Relaxed crystal structures

Si3B (I-42d), no spin, relaxed in r2SCAN:
{"group": "I-42d", "cell": {"a": 5.083, "c": 9.927}, "sites": [["Si", "8d", 0.1953, 0.25, 0.125], ["B", "4a", 0, 0, 0], ["Si", "4b", 0, 0, 0.5]]}
